Relaxed structures: Fm-3m Pd(110) on Im-3m Mo(110)

2 cells of Pd(110) on 3 of Mo(110), with [1-10] along [1-1-1]; the film is strained by −1.0% and −1.0% in the plane and +1.5% along its normal. The learned potential PET-MAD placed the film on the substrate, for up to three pairs of terminations. DFT then relaxed up to 6 Å on each side of the interface, with the rest of the substrate held and the rest of the film rigid, and the same atoms of each slab alone.

The interface (Mo18Pd18), relaxed in r2SCAN+rVV10:
36
Lattice="2.727 0 0 0 7.713 0 0 0 38.4" pbc="T T F"
Mo 0.908 1.288 7.141
Mo 2.726 3.859 7.141
Mo 1.817 6.43 7.141
Mo 0 0 9.262
Mo 1.818 2.571 9.262
Mo 0.909 5.142 9.262
Mo 0.909 1.286 11.488
Mo 0 3.857 11.488
Mo 1.818 6.428 11.488
Mo 1.813 2.565 13.699
Mo 0.904 5.141 13.695
Mo 0 7.708 13.706
Mo 0.913 1.287 15.935
Mo 2.712 3.852 15.897
Mo 1.812 6.438 15.923
Mo 0.072 0.038 18.132
Mo 1.804 2.617 18.14
Mo 0.799 5.097 18.053
Pd 1.933 6.112 20.09
Pd 1.589 1.155 20.27
Pd 0.398 3.617 20.381
Pd 0.403 7.353 22.096
Pd 1.75 4.966 22.524
Pd 1.769 2.005 22.858
Pd 0.393 3.779 24.471
Pd 0.377 7.669 24.558
Pd 1.749 1.875 25.861
Pd 1.749 5.731 25.861
Pd 0.387 3.804 27.228
Pd 0.387 7.66 27.228
Pd 1.755 1.876 28.621
Pd 1.755 5.733 28.621
Pd 0.393 3.804 30.045
Pd 0.393 7.66 30.045
Pd 1.757 1.875 31.343
Pd 1.757 5.732 31.343

The strained slab of Fm-3m Pd(110) alone (Pd18), relaxed in r2SCAN+rVV10:
18
Lattice="2.727 0 0 0 7.713 0 0 0 24" pbc="T T F"
Pd 1.756 1.681 6.511
Pd 1.756 5.537 6.511
Pd 0.391 3.609 7.8
Pd 0.391 7.465 7.8
Pd 1.753 1.681 9.223
Pd 1.753 5.537 9.223
Pd 0.388 3.609 10.612
Pd 0.388 7.465 10.612
Pd 1.751 1.68 12.005
Pd 1.751 5.537 12.005
Pd 0.388 3.609 13.372
Pd 0.388 7.466 13.372
Pd 1.757 1.682 14.764
Pd 1.757 5.538 14.764
Pd 0.394 3.609 16.188
Pd 0.394 7.466 16.188
Pd 1.759 1.681 17.487
Pd 1.759 5.537 17.487
